Relaxed point defects in MgAl2O4 (P3m1)

Each is one defect in a periodic cell, named by the atoms that it adds and removes. Nearby atoms may have rearranged, and its site needn't be the most stable one. Unless it was free, the lattice is the bulk crystal's, which may come from another functional.

Al in place of one O atom (Al37Mg18O71, charge +5), loosely relaxed in r2SCAN:
126
Lattice="8.5657 4.9454 0 0 9.8908 0 0 0 14.067" pbc="T T T"
Al 0 4.968 0.056
Al 5.7 4.979 0.053
Al 1.401 7.397 0.066
Al 4.301 7.406 0.057
Al 7.106 7.405 0.065
Al 7.162 12.337 0.053
O 2.863 1.653 0.832
O 5.697 6.589 1.079
O 8.556 11.531 1.079
O 0.023 1.72 1.191
O 1.356 4.03 1.188
O 4.331 4.051 1.183
O 7.026 4.057 1.201
O 2.84 6.697 1.207
O 7.221 9 1.205
O 1.501 9.051 1.193
O 4.169 9.051 1.189
O 5.674 11.615 1.182
Al 2.831 4.949 1.773
Al 8.53 4.925 1.796
Al 5.704 9.867 1.772
Al 0.01 3.24 2.426
Al 5.665 3.271 2.404
Al 2.812 8.278 2.427
Mg 2.868 11.544 2.636
Mg 5.668 6.575 3.047
Mg 8.529 11.512 3.047
O 1.339 2.484 3.615
O 5.655 4.698 3.589
O 2.81 4.897 3.565
O 8.482 4.898 3.569
O 1.556 7.533 3.575
O 4.057 7.53 3.565
O 7.302 7.47 3.575
O 8.548 9.639 3.562
O 2.821 9.807 3.617
O 5.648 9.876 3.564
O 4.349 12.399 3.589
O 6.897 12.439 3.589
Al 4.236 4.171 4.633
Al 5.733 11.473 4.631
Al 1.344 4.11 4.705
Al 7.087 4.091 4.722
Al 2.803 6.601 4.712
Al 4.232 9.002 4.71
Al 7.118 9.017 4.71
Al 8.422 6.534 4.752
Al 1.306 8.972 4.751
Mg 2.626 1.517 4.942
O 1.17 0.675 5.677
O 2.896 3.279 5.729
O 7.136 5.64 5.711
O 1.503 5.652 5.665
O 4.106 5.676 5.661
O 2.803 8.24 5.694
O 8.538 8.197 5.693
O 5.648 8.367 5.665
O 6.971 10.608 5.658
O 4.288 10.755 5.733
O 8.455 13.251 5.709
O 5.544 3.201 5.803
Mg 5.632 6.589 6.473
Mg 8.52 11.475 6.475
Al 4.169 12.29 6.784
Mg 2.784 4.995 7.063
Mg 5.726 9.804 7.063
Mg 0.015 9.898 7.112
Mg 0.041 3.285 7.686
Mg 2.866 8.284 7.688
Mg 5.916 3.431 7.885
O 3.983 3.717 8.08
O 5.232 11.483 8.083
O 2.931 6.474 8.42
O 7.073 9.191 8.421
O 0.054 1.541 8.484
O 1.537 4.229 8.464
O 7.36 4.248 8.522
O 0.003 6.603 8.468
O 5.717 6.588 8.467
O 4.431 9.112 8.462
O 1.362 9.166 8.485
Al 1.487 5.822 9.441
Al 5.786 8.269 9.441
Al 2.847 3.475 9.526
Al 7.163 5.804 9.491
Al 0.04 8.246 9.491
Al 4.437 10.622 9.527
Al 7.353 10.61 9.548
Al 1.273 0.735 9.586
Al 4.295 6.015 9.554
O 4.14 2.391 10.429
O 2.978 5.021 10.421
O 5.839 9.957 10.42
O 2.892 10.144 10.449
O 1.664 2.378 10.45
O 8.537 4.929 10.554
O 5.675 5.162 10.56
O 1.294 7.335 10.606
O 6.997 7.343 10.606
O 7.309 12.226 10.562
O 0.129 5.117 10.652
O 4.496 7.448 10.653
Mg 0.056 3.262 11.191
Mg 5.737 3.313 11.193
Mg 2.852 8.312 11.193
Al 2.896 1.671 11.696
Al 0.036 6.599 11.81
Al 5.733 6.623 11.811
Mg 2.867 5.008 12.347
Mg 5.771 9.87 12.347
Mg 8.537 4.928 12.438
O 2.868 3.146 12.911
O 1.592 10.809 12.916
O 4.158 10.8 12.912
O 1.29 5.854 13.077
O 4.44 5.871 13.052
O 6.978 5.864 13.066
O 0.003 8.056 13.067
O 5.715 8.081 13.077
O 7.305 10.8 13.052
O 5.721 3.303 13.2
O 2.849 8.241 13.208
O 8.561 8.238 13.207
Al 1.448 2.468 13.999
Al 4.275 2.468 13.995
Al 2.861 9.91 14.001

Al in place of one O atom (Al37Mg18O71, charge -1), loosely relaxed in r2SCAN:
126
Lattice="8.5657 4.9454 0 0 9.8908 0 0 0 14.067" pbc="T T T"
Al 5.69 4.966 0.045
Al 1.453 7.414 0.024
Al 4.28 7.393 0.027
Al 7.128 7.387 0.018
Al 7.203 12.355 0.009
O 2.922 11.502 0.837
O 1.308 4.056 1.039
O 0.015 6.595 1.011
O 5.712 6.594 1.032
O 2.874 6.889 1.108
O 7.27 8.991 1.142
O 1.516 9.077 1.133
O 0.004 1.749 1.155
O 4.418 3.963 1.177
O 4.249 9.15 1.169
O 5.744 11.587 1.173
O 7.099 13.964 1.173
Al 5.844 9.84 1.737
Al 0.068 0.051 1.813
Al 2.757 4.179 2.17
Al 2.854 8.169 2.415
Al 5.807 13.21 2.423
Al 0.017 3.341 2.513
Mg 3.647 11.049 2.572
Mg 5.624 6.555 2.992
Mg 0.02 6.656 2.963
O 3.21 5.215 3.509
O 5.594 9.951 3.494
O 5.797 4.752 3.571
O 1.601 7.495 3.576
O 4.152 7.582 3.594
O 7.203 7.551 3.553
O 2.847 9.608 3.567
O 8.301 9.821 3.568
O 4.59 12.472 3.57
O 7.011 12.457 3.591
O 8.518 14.736 3.566
Al 1.998 2.444 3.692
Al 4.314 4.184 4.664
Al 1.118 4.307 4.749
Al 2.903 6.616 4.687
Al 8.463 6.608 4.722
Al 1.408 9.067 4.703
Al 4.214 9.068 4.736
Al 7.007 9.077 4.71
Al 5.718 11.589 4.745
Al 7.142 14.004 4.719
O 2.716 3.364 5.409
O 1.266 0.742 5.72
O 5.683 3.326 5.708
O 4.153 5.685 5.741
O 7.207 5.711 5.684
O 1.516 5.762 5.663
O 2.827 8.237 5.706
O 8.409 8.318 5.738
O 5.636 8.391 5.685
O 4.366 10.674 5.657
O 6.968 10.663 5.693
O 8.545 13.319 5.694
Mg 2.82 1.643 6.441
Mg 5.682 6.61 6.48
Mg 8.514 11.564 6.474
Mg 8.532 4.942 7.076
Mg 2.82 4.983 7.055
Mg 5.672 9.902 7.075
Mg 5.688 3.311 7.684
Mg 8.518 8.249 7.703
Mg 2.821 8.255 7.677
O 2.832 1.666 8.404
O 1.511 4.196 8.372
O 4.138 4.194 8.376
O 7.216 4.185 8.423
O 2.829 6.486 8.412
O 8.532 6.477 8.413
O 5.688 6.602 8.45
O 1.292 9.133 8.416
O 4.36 9.132 8.412
O 6.997 9.136 8.423
O 5.694 11.428 8.408
O 8.539 11.545 8.44
Al 1.393 0.828 9.399
Al 2.833 3.32 9.39
Al 1.416 5.775 9.41
Al 4.247 5.771 9.412
Al 7.124 5.767 9.425
Al 5.683 8.261 9.424
Al 4.273 10.722 9.399
Al 7.106 10.716 9.42
Al 8.544 13.208 9.42
O 2.831 4.95 10.415
O 8.542 4.955 10.43
O 5.688 9.899 10.422
O 1.577 2.394 10.531
O 4.105 2.4 10.527
O 2.834 10.102 10.532
O 5.683 5.136 10.573
O 1.247 7.334 10.56
O 4.431 7.324 10.581
O 6.948 7.325 10.584
O 8.552 10.084 10.566
O 7.293 12.269 10.583
Mg 5.699 3.296 11.13
Mg 8.552 8.24 11.122
Mg 2.841 8.266 11.1
Al 2.849 1.669 11.682
Al 0.008 6.601 11.73
Al 5.693 6.588 11.745
Mg 8.547 4.942 12.319
Mg 2.854 4.966 12.322
Mg 5.74 9.866 12.307
O 1.568 0.921 12.944
O 2.866 3.135 12.948
O 4.166 10.812 12.905
O 4.436 5.846 13.024
O 6.975 5.841 13.03
O 1.283 5.881 12.986
O 0.02 8.072 13.013
O 5.708 8.063 13.04
O 7.302 10.793 13.022
O 8.548 8.221 13.137
O 2.88 8.288 13.117
O 5.749 13.183 13.177
Al 1.451 2.454 14.038
Al 2.868 9.92 13.971
Al 4.288 12.353 13.985
Al 0.047 4.964 14.054

Al in place of one O atom (Al37Mg18O71, charge -3), loosely relaxed in r2SCAN:
126
Lattice="8.5657 4.9454 0 0 9.8908 0 0 0 14.067" pbc="T T T"
Al 5.695 4.915 0.047
Al 1.448 7.448 0.047
Al 4.287 7.364 0.047
Al 7.189 12.388 0.047
O 0.009 1.445 0.608
O 1.607 4.216 0.611
O 2.995 11.46 0.812
O 0.033 6.579 1.016
O 5.741 6.574 1.016
O 2.875 6.844 1.135
O 7.257 8.997 1.141
O 6.934 13.873 1.136
O 4.37 3.958 1.174
O 1.612 9.075 1.173
O 4.275 9.063 1.151
O 5.711 11.55 1.153
Al 5.792 9.845 1.714
Al 0.523 0.476 2.023
Al 2.704 4.248 2.026
Al 5.777 3.346 2.415
Al 2.846 8.162 2.415
Al 8.256 8.421 2.602
Mg 3.618 11.101 2.687
Mg 5.642 6.554 2.981
Mg 0 6.673 2.981
Al 1.612 2.363 3.129
O 5.546 9.985 3.475
O 5.74 4.768 3.594
O 2.986 5.077 3.6
O 1.596 7.481 3.593
O 4.127 7.519 3.595
O 2.862 9.586 3.598
O 6.973 12.447 3.596
O 4.551 12.511 3.599
O 8.517 14.657 3.601
O 7.057 7.638 3.698
O 8.329 9.851 3.695
Al 4.286 4.16 4.724
Al 2.86 6.592 4.707
Al 1.396 9.046 4.724
Al 4.225 9.043 4.736
Al 5.702 11.602 4.737
Al 7.143 14.007 4.708
Al 1.367 4.12 4.825
Al 8.531 6.649 4.824
Al 7.071 9.106 4.858
O 5.711 3.334 5.724
O 1.518 5.718 5.7
O 4.172 5.741 5.724
O 7.227 5.716 5.702
O 2.823 8.224 5.723
O 5.631 8.426 5.743
O 4.359 10.671 5.651
O 6.939 10.692 5.744
O 8.536 13.297 5.724
O 2.877 3.494 5.756
O 8.455 8.307 5.827
O 1.266 10.599 5.755
Mg 2.813 1.673 6.384
Mg 5.697 6.626 6.473
Mg 8.532 11.534 6.473
Mg 8.524 4.926 7.088
Mg 2.851 4.992 7.087
Mg 5.644 9.929 7.087
Mg 5.676 3.324 7.685
Mg 2.814 8.26 7.685
Mg 8.542 8.257 7.759
O 2.828 1.665 8.385
O 1.512 4.216 8.433
O 4.15 4.215 8.425
O 7.208 4.194 8.441
O 2.827 6.498 8.44
O 8.527 6.475 8.433
O 5.683 6.613 8.445
O 1.28 9.136 8.425
O 4.362 9.134 8.404
O 7 9.147 8.421
O 5.692 11.437 8.404
O 8.536 11.554 8.446
Al 1.396 0.826 9.406
Al 2.839 3.323 9.405
Al 1.416 5.788 9.445
Al 4.237 5.778 9.437
Al 7.117 5.771 9.445
Al 5.682 8.264 9.418
Al 4.269 10.723 9.379
Al 7.105 10.729 9.418
Al 8.536 13.224 9.438
O 5.695 9.9 10.412
O 1.592 2.379 10.52
O 2.825 4.96 10.47
O 8.539 4.965 10.472
O 5.658 5.143 10.547
O 1.231 7.365 10.548
O 2.857 10.078 10.49
O 4.122 12.269 10.49
O 4.418 7.337 10.576
O 6.933 7.335 10.57
O 8.536 10.111 10.57
O 7.277 12.287 10.576
Mg 5.68 3.312 11.137
Mg 8.559 8.247 11.072
Mg 2.828 8.263 11.137
Al 5.651 6.571 11.741
Al 2.9 11.515 11.66
Al 8.556 11.602 11.741
Mg 5.804 9.837 12.298
Mg 2.799 4.923 12.427
Mg 8.558 5.007 12.43
O 2.945 3.048 12.858
O 6.865 5.795 12.907
O 1.269 5.994 12.907
O 4.23 10.747 12.881
O 1.69 10.764 12.858
O 4.395 5.832 13.042
O 5.706 8.037 13.023
O 0.003 8.115 13.041
O 7.314 10.822 13.024
O 2.895 8.258 13.13
O 8.522 8.269 13.052
O 5.718 13.148 13.131
Al 1.475 2.446 13.977
Al 0.107 4.986 13.99
Al 7.157 7.306 13.99
Al 2.927 9.89 13.964
Al 4.32 12.304 13.964

Al in place of one O atom (Al37Mg18O71, charge +2, atomic moments summing to 0.5 μB), loosely relaxed in r2SCAN:
126
Lattice="8.5657 4.9454 0 0 9.8908 0 0 0 14.067" pbc="T T T"
Al 1.441 2.465 0
Al 5.713 4.974 0.033
Al 1.405 7.399 0.03
Al 4.306 7.399 0.031
Al 7.113 7.403 0.034
Al 8.564 9.919 0.034
Al 7.164 12.348 0.034
Al 4.271 12.355 -0.001
O 2.856 11.537 0.954
O 0.002 6.593 1.051
O 5.71 6.593 1.051
O 0.015 1.741 1.176
O 1.358 4.066 1.176
O 4.353 4.065 1.176
O 7.049 4.071 1.168
O 2.855 6.698 1.163
O 1.512 9.035 1.168
O 4.199 9.035 1.169
O 7.228 9.016 1.168
O 5.696 11.631 1.176
Al 8.552 4.939 1.762
Al 2.856 4.966 1.764
Al 5.725 9.884 1.762
Al 0.03 3.29 2.423
Al 5.681 3.289 2.423
Al 2.855 8.278 2.416
Mg 2.855 1.653 2.813
Mg 0 6.6 3.035
Mg 5.711 6.6 3.035
O 0.022 4.745 3.543
O 5.689 4.744 3.543
O 8.53 4.931 3.517
O 2.855 5.003 3.519
O 1.598 7.547 3.534
O 4.113 7.547 3.535
O 7.328 7.514 3.538
O 5.747 9.876 3.517
O 6.948 12.46 3.538
O 1.315 2.55 3.578
O 4.396 2.549 3.578
O 2.856 9.76 3.568
Al 7.118 4.116 4.7
Al 1.405 4.183 4.7
Al 4.306 4.182 4.699
Al 2.855 6.616 4.687
Al 8.513 6.603 4.684
Al 1.395 9.039 4.678
Al 4.316 9.039 4.679
Al 7.159 9.061 4.7
Al 5.764 11.548 4.685
Mg 2.855 1.698 5.44
O 1.23 0.729 5.598
O 2.855 3.54 5.606
O 7.219 5.705 5.641
O 4.481 10.62 5.597
O 7.057 10.65 5.642
O 0.007 3.299 5.672
O 5.704 3.299 5.672
O 1.538 5.753 5.656
O 4.173 5.753 5.655
O 2.855 8.261 5.655
O 5.73 8.363 5.651
O 8.547 13.309 5.65
Mg 5.716 6.598 6.451
Mg 8.56 11.545 6.451
Mg 8.532 4.964 7.04
Mg 5.744 9.91 7.04
Mg 2.855 4.89 7.065
Mg 2.855 8.025 7.595
Mg 0.011 3.263 7.669
Al 2.856 10.569 7.75
Mg 5.699 13.153 7.668
O 1.5 9.294 8.319
O 4.211 9.292 8.32
O 1.534 4.135 8.442
O 4.177 4.133 8.442
O 2.855 6.39 8.436
O 0.022 6.601 8.438
O 5.688 6.597 8.438
O 6.996 9.099 8.406
O 7.28 14.045 8.405
O 8.557 6.454 8.474
O 5.719 11.4 8.474
Al 1.439 5.728 9.437
Al 4.271 5.727 9.437
Al 7.119 5.735 9.418
Al 7.156 10.68 9.42
Al 2.855 3.322 9.469
Al 5.757 8.205 9.454
Al 8.518 13.151 9.455
Al 1.315 0.847 9.634
Al 4.395 10.738 9.635
O 2.855 4.932 10.463
O 5.725 9.82 10.458
O 8.55 14.766 10.457
O 1.588 2.382 10.627
O 4.122 2.382 10.628
O 0 5.131 10.578
O 5.71 5.131 10.578
O 1.254 7.328 10.558
O 4.456 7.328 10.558
O 6.986 7.291 10.593
O 7.29 12.236 10.594
O 2.855 10.08 10.658
Mg 5.727 3.31 11.178
Mg 2.855 8.216 11.166
Mg 8.548 8.255 11.178
Al 2.855 1.659 11.789
Al 0.002 6.587 11.754
Al 5.709 6.586 11.753
Mg 2.855 4.951 12.349
Mg 5.725 9.873 12.363
Mg 8.552 14.819 12.362
O 1.566 0.91 13.017
O 2.856 3.129 13.023
O 1.275 5.853 13.034
O 4.436 5.853 13.034
O 6.989 5.853 13.041
O 0.002 8.061 13.038
O 5.71 8.06 13.038
O 4.144 10.801 13.017
O 7.287 10.799 13.042
O 5.715 3.299 13.201
O 2.856 8.235 13.196
O 8.562 8.245 13.202
Al 2.856 9.906 14.057

Al in place of one O atom (Al37Mg18O71, charge +4, atomic moments summing to 0.3 μB), loosely relaxed in r2SCAN:
126
Lattice="8.5657 4.9454 0 0 9.8908 0 0 0 14.067" pbc="T T T"
Al 5.697 4.974 0.043
Al 7.157 12.337 0.044
Al 1.397 7.392 0.058
Al 4.298 7.401 0.051
Al 7.1 7.404 0.058
Al 8.559 9.912 0.051
O 2.858 1.65 0.85
O 5.694 6.586 1.077
O 8.551 11.528 1.077
O 0.018 1.721 1.197
O 1.35 4.029 1.195
O 4.329 4.047 1.185
O 7.019 4.052 1.197
O 2.836 6.691 1.208
O 1.499 9.046 1.197
O 4.165 9.045 1.195
O 7.213 9.001 1.208
O 5.669 11.616 1.185
Al 2.83 4.943 1.781
Al 8.523 4.921 1.788
Al 5.696 9.87 1.781
Al 0.008 3.242 2.431
Al 5.648 3.261 2.414
Al 2.812 8.277 2.431
Mg 2.846 1.643 2.658
Mg 5.663 6.568 3.051
Mg 8.52 11.511 3.051
O 1.334 2.484 3.628
O 4.329 2.499 3.596
O 5.643 4.693 3.589
O 2.813 4.893 3.572
O 8.473 4.892 3.56
O 1.554 7.529 3.573
O 4.058 7.532 3.566
O 7.297 7.471 3.573
O 8.552 9.639 3.566
O 2.819 9.804 3.628
O 5.644 9.881 3.573
O 6.885 12.431 3.589
Al 1.352 4.108 4.723
Al 4.242 4.143 4.679
Al 7.08 4.087 4.709
Al 8.423 6.538 4.749
Al 2.809 6.595 4.711
Al 1.308 8.971 4.749
Al 4.234 9.007 4.723
Al 7.117 9.026 4.711
Al 5.71 11.493 4.68
Mg 2.649 1.53 4.996
O 1.161 0.67 5.658
O 7.134 5.636 5.705
O 1.509 5.658 5.666
O 4.118 5.688 5.655
O 2.801 8.236 5.693
O 8.533 8.199 5.694
O 5.655 8.369 5.667
O 6.985 10.613 5.655
O 8.448 13.25 5.705
O 5.531 3.193 5.782
O 2.893 3.299 5.769
O 4.304 10.746 5.769
Mg 5.639 6.597 6.481
Mg 8.533 11.476 6.482
Al 4.015 2.318 7.027
Mg 0.03 0.017 7.117
Mg 2.812 5.009 7.067
Mg 5.744 9.821 7.067
Mg 0.055 3.287 7.689
Mg 5.984 3.455 7.711
Mg 2.874 8.295 7.689
O 4.107 3.863 8.133
O 5.4 11.516 8.133
O 1.558 4.226 8.439
O 2.927 6.485 8.418
O 4.439 9.127 8.439
O 7.08 9.184 8.418
O 0.042 1.546 8.47
O 7.36 4.249 8.523
O 0.009 6.608 8.465
O 5.726 6.594 8.464
O 1.36 9.154 8.47
Al 1.487 5.808 9.436
Al 5.774 8.275 9.436
Al 1.331 0.768 9.525
Al 2.86 3.419 9.479
Al 7.177 5.806 9.487
Al 4.307 5.945 9.513
Al 0.052 8.257 9.488
Al 7.302 10.648 9.513
Al 4.391 10.658 9.48
O 2.969 4.989 10.404
O 5.805 9.967 10.404
O 0.008 0.004 10.525
O 1.651 2.387 10.478
O 4.139 2.389 10.457
O 2.893 10.126 10.479
O 0.1 5.124 10.629
O 5.696 5.164 10.572
O 1.297 7.325 10.608
O 4.488 7.416 10.629
O 6.992 7.351 10.608
O 7.321 12.241 10.573
Mg 0.049 3.274 11.176
Mg 5.734 3.31 11.156
Mg 2.86 8.296 11.176
Al 2.886 1.666 11.69
Al 0.029 6.594 11.792
Al 5.725 6.618 11.792
Mg 2.864 4.993 12.323
Mg 5.756 9.874 12.324
Mg 8.539 4.93 12.404
O 1.585 0.915 12.936
O 2.86 3.141 12.928
O 4.15 10.797 12.928
O 4.432 5.866 13.049
O 7.296 10.796 13.05
O 1.286 5.847 13.071
O 6.978 5.862 13.065
O 0.001 8.058 13.065
O 5.707 8.081 13.071
O 5.715 3.299 13.194
O 2.846 8.235 13.209
O 8.555 8.238 13.209
Al 1.444 2.464 14.003
Al 4.267 2.463 13.996
Al 2.857 9.909 14.003

Al in place of one O atom (Al37Mg18O71, charge -2, atomic moments summing to 0.5 μB), loosely relaxed in r2SCAN:
126
Lattice="8.5657 4.9454 0 0 9.8908 0 0 0 14.067" pbc="T T T"
Al 4.265 7.379 0.032
Al 7.163 12.399 0.032
Al 5.684 4.938 0.054
Al 1.422 7.445 0.054
O 2.923 11.501 0.8
O 1.319 4.106 0.965
O 5.697 6.6 1.018
O 8.525 6.696 0.966
O 8.555 11.549 1.017
O 6.894 3.982 1.115
O 2.854 6.876 1.116
O 7.27 8.991 1.127
O 4.323 3.955 1.168
O 1.592 9.116 1.169
O 4.256 9.121 1.168
O 5.65 11.537 1.168
Al 5.839 9.817 1.709
Al 0.639 0.512 2.129
Al 2.731 4.135 2.129
Al 2.859 8.158 2.416
Al 8.504 8.278 2.437
Al 5.785 13.227 2.416
Mg 3.741 11.029 2.534
Mg 5.672 6.546 2.98
Mg 0.022 6.652 2.98
Al 1.82 2.245 3.401
O 5.631 9.938 3.472
O 5.733 4.749 3.595
O 2.989 5.084 3.607
O 1.609 7.497 3.595
O 4.146 7.52 3.584
O 7.201 7.573 3.57
O 2.895 9.605 3.581
O 8.463 9.759 3.57
O 6.982 12.432 3.584
O 4.55 12.473 3.581
O 8.513 14.651 3.607
Al 4.299 4.158 4.738
Al 2.877 6.596 4.707
Al 1.404 9.035 4.737
Al 4.247 9.035 4.736
Al 7.094 9.092 4.715
Al 5.72 11.587 4.735
Al 7.148 13.992 4.707
Al 1.343 4.164 4.802
Al 8.486 6.646 4.803
O 4.391 10.654 5.649
O 5.718 3.315 5.715
O 2.873 3.488 5.736
O 1.521 5.733 5.692
O 4.179 5.737 5.726
O 7.216 5.707 5.693
O 2.843 8.228 5.715
O 5.682 8.397 5.672
O 1.271 10.604 5.737
O 6.991 10.662 5.671
O 8.542 13.294 5.726
O 8.448 8.31 5.772
Mg 2.834 1.661 6.395
Mg 5.702 6.628 6.476
Mg 8.533 11.531 6.475
Mg 8.524 4.925 7.082
Mg 2.853 4.993 7.082
Mg 5.69 9.904 7.06
Mg 5.678 3.319 7.682
Mg 2.82 8.26 7.682
Mg 8.541 8.257 7.724
O 2.829 1.664 8.387
O 1.51 4.216 8.413
O 4.155 4.214 8.42
O 7.207 4.191 8.434
O 2.829 6.5 8.434
O 8.525 6.476 8.413
O 5.685 6.614 8.446
O 1.285 9.132 8.42
O 4.37 9.135 8.395
O 7.006 9.143 8.423
O 5.694 11.431 8.396
O 8.536 11.552 8.446
Al 1.392 0.83 9.391
Al 2.833 3.326 9.391
Al 1.413 5.787 9.43
Al 4.245 5.783 9.428
Al 7.116 5.774 9.43
Al 5.683 8.267 9.419
Al 4.266 10.725 9.379
Al 7.103 10.727 9.419
Al 8.536 13.215 9.428
O 2.826 4.963 10.439
O 8.537 4.962 10.439
O 5.684 9.906 10.412
O 1.572 2.391 10.515
O 4.097 2.392 10.509
O 2.832 10.093 10.509
O 5.673 5.148 10.565
O 4.423 7.337 10.579
O 6.938 7.335 10.575
O 1.234 7.35 10.565
O 8.538 10.106 10.575
O 7.278 12.283 10.579
Mg 5.676 3.306 11.116
Mg 2.831 8.268 11.116
Mg 8.549 8.253 11.089
Al 2.842 1.657 11.665
Al 5.674 6.586 11.744
Al 8.554 11.576 11.743
Mg 2.828 4.975 12.348
Mg 8.527 4.954 12.348
Mg 5.74 9.874 12.299
O 1.571 0.918 12.908
O 2.846 3.126 12.908
O 4.15 10.792 12.876
O 4.413 5.847 13.026
O 6.926 5.836 12.978
O 1.264 5.921 12.977
O 5.689 8.068 13.027
O 7.279 10.821 13.026
O 8.564 13.036 13.025
O 2.865 8.28 13.122
O 8.523 8.267 13.079
O 5.683 13.162 13.122
Al 1.424 2.475 13.981
Al 0.036 4.994 14.03
Al 7.115 7.363 14.03
Al 2.863 9.914 13.957
Al 4.268 12.346 13.956
